Relaxed surfaces of RaTiCu2S4 (P2221)

Miller indices refer to the conventional cell with roughly a = 5.5 Å, b = 5.5 Å, c = 13.1 Å. A slab's termination, or an adsorbate's site, needn't be the most stable one. Unless it was free, the lattice is the bulk crystal's, which may come from another functional.

A (001) slab (8 Cu, 4 Ra, 16 S and 4 Ti atoms), relaxed in r2SCAN+rVV10:
32
Lattice="7.7162 0 0 0.0119 7.7162 0 0 0 28.958" pbc="T T F"
Ra 1.057 6.695 8.409
S 2.891 1.032 9.936
S 6.929 1.024 9.946
S 3.022 4.9 9.901
S 6.805 4.893 9.902
Ti 4.92 4.9 11.145
Cu 2.965 2.989 11.194
Cu 6.858 2.99 11.198
Cu 2.995 6.841 11.237
Cu 6.857 6.816 11.247
Ti 1.063 1.073 11.278
S 1.029 2.954 12.521
S 4.891 3.048 12.457
S 4.904 6.729 12.499
S 1.05 6.904 12.559
Ra 6.662 1.02 14.481
Ra 2.846 4.914 14.477
S 0.908 2.833 16.437
S 4.675 2.819 16.399
S 0.82 6.688 16.501
S 4.856 6.681 16.459
Cu 4.735 0.874 17.721
Ti 2.79 2.797 17.68
Cu 4.765 4.727 17.711
Cu 0.871 0.897 17.764
Cu 0.876 4.721 17.76
Ti 6.685 6.662 17.813
S 2.828 0.968 19.022
S 2.841 4.647 19.012
S 6.676 0.844 19.057
S 6.689 4.776 19.056
Ra 4.883 2.812 20.549

A (100) slab (8 Cu, 4 Ra, 16 S and 4 Ti atoms), relaxed in r2SCAN+rVV10:
32
Lattice="5.452 0 0 0 13.038 0 0 0 29.8036" pbc="T T F"
Cu 0 6.519 8.302
S 1.334 5.196 9.426
S 4.118 7.842 9.426
Cu 2.726 6.519 10.71
Ti 0 6.519 10.781
S 4.131 5.241 12.101
S 1.321 7.797 12.101
S 4.126 1.312 12.275
Ra 1.466 3.266 12.292
Ra 3.986 9.772 12.292
S 1.326 11.726 12.275
Ti 0 0 13.541
Cu 0 6.519 13.509
Cu 2.726 0 13.61
S 1.318 1.285 14.894
S 1.318 5.234 14.909
S 4.134 7.804 14.909
S 4.134 11.753 14.894
Cu 2.726 6.519 16.193
Cu 0 0 16.294
Ti 0 6.519 16.262
Ra 1.466 3.253 17.512
S 4.126 5.207 17.528
S 1.326 7.831 17.528
Ra 3.986 9.785 17.512
S 4.131 1.278 17.702
S 1.321 11.76 17.702
Ti 0 0 19.022
Cu 2.726 0 19.093
S 1.334 1.323 20.378
S 4.118 11.715 20.378
Cu 0 0 21.501

A (010) slab (16 Cu, 8 Ra, 32 S and 8 Ti atoms), relaxed in r2SCAN+rVV10:
64
Lattice="10.9208 0 0 0 13.038 0 0 0 26.824" pbc="T T F"
Cu 3.841 6.67 8.253
Cu 1.62 12.887 8.253
S 2.831 1.317 9.3
S 8.269 1.283 9.29
S 2.63 5.202 9.3
S 8.113 5.236 9.29
S 5.295 7.787 9.407
S 10.842 7.878 9.428
S 5.539 11.679 9.428
S 0.165 11.77 9.407
Ra 5.612 3.248 9.509
Ra 10.77 3.271 9.509
Ti 9.438 6.581 10.556
Ti 6.943 12.977 10.556
Cu 9.673 0.068 10.693
Cu 6.708 6.451 10.693
Cu 1.25 6.559 10.703
Cu 4.211 12.998 10.703
Ti 1.502 0.049 10.756
Ti 3.958 6.47 10.756
S 8.118 7.829 11.934
S 8.263 11.728 11.934
S 5.649 1.268 11.957
S 10.733 5.251 11.957
S 0.152 1.313 12.066
S 5.309 5.206 12.066
S 2.681 7.776 12.067
Ra 5.469 9.767 12.084
Ra 10.912 9.79 12.084
S 2.779 11.781 12.067
Cu 9.387 6.538 13.331
Cu 6.994 13.019 13.331
Cu 1.534 0.019 13.492
Cu 3.926 6.5 13.492
Ra 5.452 3.248 14.74
Ra 0.009 3.271 14.74
S 8.24 1.257 14.757
S 8.142 5.262 14.757
S 10.769 7.832 14.758
S 5.612 11.725 14.758
S 2.802 1.31 14.89
S 2.658 5.209 14.89
S 5.272 7.787 14.867
S 0.188 11.77 14.867
Cu 9.671 0.04 16.121
Cu 6.71 6.479 16.121
Cu 1.248 6.587 16.131
Ti 9.419 6.568 16.068
Cu 4.213 12.97 16.131
Ti 6.962 12.989 16.068
Ti 1.483 0.062 16.268
Ti 3.977 6.458 16.268
Ra 0.151 9.79 17.315
Ra 5.309 9.767 17.315
S 5.625 1.268 17.417
S 0.079 1.359 17.396
S 5.381 5.16 17.396
S 10.756 5.251 17.417
S 2.652 7.802 17.534
S 8.09 7.836 17.524
S 8.291 11.721 17.524
S 2.808 11.755 17.534
Cu 7.08 0.151 18.571
Cu 9.301 6.368 18.571

A (001) slab (16 Cu, 8 Ra, 32 S and 8 Ti atoms), relaxed in r2SCAN+rVV10 with the first 34 atoms held:
64
Lattice="7.7162 0 0 0.0119 7.7162 0 0 0 41.9961" pbc="T T F"
Ra 6.679 1.039 14.479
Ra 2.827 4.897 14.479
S 0.949 2.828 16.446
S 4.677 2.826 16.446
S 0.824 6.685 16.446
S 4.813 6.686 16.446
Cu 0.884 0.882 17.739
Cu 4.731 0.871 17.739
Ti 2.805 2.801 17.739
Cu 0.878 4.729 17.739
Cu 4.748 4.74 17.739
Ti 6.669 6.659 17.739
S 6.686 0.814 19.031
S 2.83 0.945 19.031
S 2.834 4.672 19.031
S 6.694 4.803 19.031
Ra 4.901 2.819 20.998
Ra 1.049 6.677 20.998
S 2.915 1.03 22.965
S 6.904 1.032 22.965
S 3.052 4.89 22.965
S 6.779 4.888 22.965
Ti 1.059 1.057 24.258
Cu 2.98 2.976 24.258
Cu 6.85 2.987 24.258
Ti 4.923 4.916 24.258
Cu 2.998 6.845 24.258
Cu 6.844 6.834 24.258
S 1.034 2.913 25.55
S 4.894 3.044 25.55
S 4.899 6.771 25.55
S 1.042 6.902 25.55
Ra 6.679 1.039 27.517
Ra 2.827 4.897 27.517
Ra 1.055 6.695 8.411
S 2.891 1.032 9.935
S 6.927 1.023 9.945
S 3.022 4.901 9.903
S 6.803 4.894 9.904
Ti 4.919 4.902 11.15
Cu 2.965 2.988 11.194
Cu 6.854 2.989 11.197
Cu 2.996 6.843 11.239
Cu 6.855 6.817 11.249
Ti 1.062 1.071 11.275
S 1.026 2.954 12.518
S 4.889 3.047 12.46
S 4.904 6.73 12.503
S 1.049 6.905 12.558
S 4.674 2.82 29.438
S 0.909 2.836 29.478
S 0.821 6.69 29.537
S 4.854 6.681 29.493
Ti 2.791 2.798 30.721
Cu 4.764 4.73 30.747
Cu 0.871 0.898 30.802
Cu 4.733 0.873 30.757
Cu 0.876 4.725 30.799
Ti 6.683 6.663 30.846
S 6.675 0.844 32.093
S 2.828 0.969 32.061
S 2.842 4.649 32.051
S 6.688 4.779 32.092
Ra 4.884 2.813 33.585
